Relaxed structures: Fm-3m ScN(100) on P42/mnm SnO2(100)

3 cells of ScN(100) on 2 of SnO2(100), with [011] along [001]; the film is strained by +0.6% and −0.5% in the plane and +0.2% along its normal. The learned potential PET-MAD placed the film on the substrate, for up to three pairs of terminations. DFT then relaxed up to 6 Å on each side of the interface, with the rest of the substrate held and the rest of the film rigid, and the same atoms of each slab alone.

The interface (30 N, 32 O, 30 Sc and 16 Sn atoms), relaxed in r2SCAN+rVV10:
108
Lattice="3.2048 0 0 0 9.5039 0 0 0 53.76" pbc="T T F"
O 3.204 1.725 6.593
O 3.204 6.477 6.593
Sn 1.601 2.321 7.627
Sn 1.601 7.073 7.627
O 0 3.425 8.486
O 0 8.177 8.486
O 1.601 0.973 9.144
O 1.601 5.725 9.144
Sn 3.203 0.005 10.029
Sn 3.203 4.757 10.029
O 1.601 3.822 10.937
O 1.601 8.574 10.937
O 0 1.451 11.488
O 0 6.203 11.488
Sn 1.602 2.376 12.401
Sn 1.602 7.128 12.401
O 0 3.3 13.324
O 0 8.052 13.324
O 1.602 0.923 13.853
O 1.602 5.676 13.853
Sn 0 0 14.777
Sn 0 4.752 14.777
O 1.602 3.828 15.7
O 1.602 8.58 15.7
O 0 1.452 16.229
O 0 6.204 16.229
Sn 1.602 2.376 17.153
Sn 1.602 7.128 17.153
O 0 3.3 18.076
O 0 8.052 18.076
O 1.602 0.923 18.605
O 1.602 5.676 18.605
Sn 0 0 19.529
Sn 0 4.752 19.529
O 1.602 3.825 20.362
O 1.603 8.53 20.465
O 3.204 1.464 20.971
O 0.001 6.109 21.093
Sn 1.602 2.466 21.843
Sn 1.603 7.059 21.974
O 3.204 3.469 22.645
O 0.001 8.052 22.796
O 1.603 1.032 23.277
O 1.603 5.798 23.719
Sn 0 0.055 24.118
Sn 0 4.56 24.429
O 1.603 3.356 24.839
O 1.603 8.802 25.09
N 0.001 4.851 26.713
Sc 1.603 3.08 26.864
N 0.001 1.541 26.994
Sc 1.603 6.452 26.974
Sc 1.603 9.468 27.084
N 0.001 7.905 27.184
Sc 0.001 1.6 29.217
N 1.603 3.197 29.158
Sc 0.001 4.756 29.176
N 1.603 6.304 29.192
N 1.603 0.019 29.28
Sc 0.001 7.921 29.264
N 0.001 4.755 31.43
Sc 1.603 0.012 31.469
N 0.001 1.607 31.461
Sc 1.603 3.18 31.45
Sc 1.603 6.334 31.458
N 0.001 7.913 31.489
N 1.603 0.007 33.699
Sc 0.001 1.591 33.699
N 1.603 3.175 33.699
Sc 0.001 4.759 33.699
N 1.603 6.343 33.699
Sc 0.001 7.927 33.699
Sc 1.603 0.007 35.956
N 0.001 1.591 35.956
Sc 1.603 3.175 35.956
N 0.001 4.759 35.956
Sc 1.603 6.343 35.956
N 0.001 7.927 35.956
N 1.603 0.007 38.213
Sc 0.001 1.591 38.213
N 1.603 3.175 38.213
Sc 0.001 4.759 38.213
N 1.603 6.343 38.213
Sc 0.001 7.927 38.213
Sc 1.603 0.007 40.47
N 0.001 1.591 40.47
Sc 1.603 3.175 40.47
N 0.001 4.759 40.47
Sc 1.603 6.343 40.47
N 0.001 7.927 40.47
N 1.603 0.007 42.727
Sc 0.001 1.591 42.727
N 1.603 3.175 42.727
Sc 0.001 4.759 42.727
N 1.603 6.343 42.727
Sc 0.001 7.927 42.727
Sc 1.606 0.008 44.945
Sc 1.606 3.175 44.945
Sc 1.606 6.343 44.945
N 3.204 1.59 44.961
N 3.204 4.758 44.961
N 3.204 7.926 44.961
N 1.603 0.006 47.145
Sc 0.001 1.59 47.118
N 1.603 3.174 47.145
Sc 0.001 4.758 47.118
N 1.603 6.341 47.145
Sc 0.001 7.926 47.118

The strained slab of Fm-3m ScN(100) alone (30 N and 30 Sc atoms), relaxed in r2SCAN+rVV10:
60
Lattice="3.2048 0 0 0 9.5039 0 0 0 33.6" pbc="T T F"
Sc 1.606 0.013 6.736
N 0.003 1.598 6.729
Sc 1.606 3.182 6.736
N 0.003 4.766 6.729
Sc 1.606 6.349 6.736
N 0.003 7.934 6.729
N 1.606 0.014 8.909
Sc 0.003 1.597 8.916
N 1.606 3.182 8.909
Sc 0.003 4.766 8.916
N 1.606 6.35 8.909
Sc 0.003 7.933 8.916
Sc 1.606 0.014 11.159
N 0.003 1.598 11.159
Sc 1.606 3.182 11.159
N 0.003 4.766 11.159
Sc 1.606 6.349 11.159
N 0.003 7.934 11.159
N 1.606 0.014 13.395
Sc 0.003 1.598 13.395
N 1.606 3.182 13.395
Sc 0.003 4.766 13.395
N 1.606 6.35 13.395
Sc 0.003 7.934 13.395
Sc 1.606 0.014 15.652
N 0.003 1.598 15.652
Sc 1.606 3.182 15.652
N 0.003 4.766 15.652
Sc 1.606 6.35 15.652
N 0.003 7.934 15.652
N 1.606 0.014 17.909
Sc 0.003 1.598 17.909
N 1.606 3.182 17.909
Sc 0.003 4.766 17.909
N 1.606 6.35 17.909
Sc 0.003 7.934 17.909
Sc 1.606 0.014 20.166
N 0.003 1.598 20.166
Sc 1.606 3.182 20.166
N 0.003 4.766 20.166
Sc 1.606 6.35 20.166
N 0.003 7.934 20.166
N 1.606 0.014 22.422
Sc 0.003 1.598 22.422
N 1.606 3.182 22.422
Sc 0.003 4.766 22.422
N 1.606 6.35 22.422
Sc 0.003 7.934 22.422
Sc 1.608 0.014 24.641
Sc 1.608 3.182 24.641
Sc 1.608 6.35 24.641
N 0.002 1.596 24.657
N 0.002 4.764 24.657
N 0.002 7.932 24.657
N 1.606 0.012 26.841
Sc 0.003 1.596 26.814
N 1.606 3.18 26.841
Sc 0.003 4.764 26.814
N 1.606 6.348 26.841
Sc 0.003 7.932 26.814
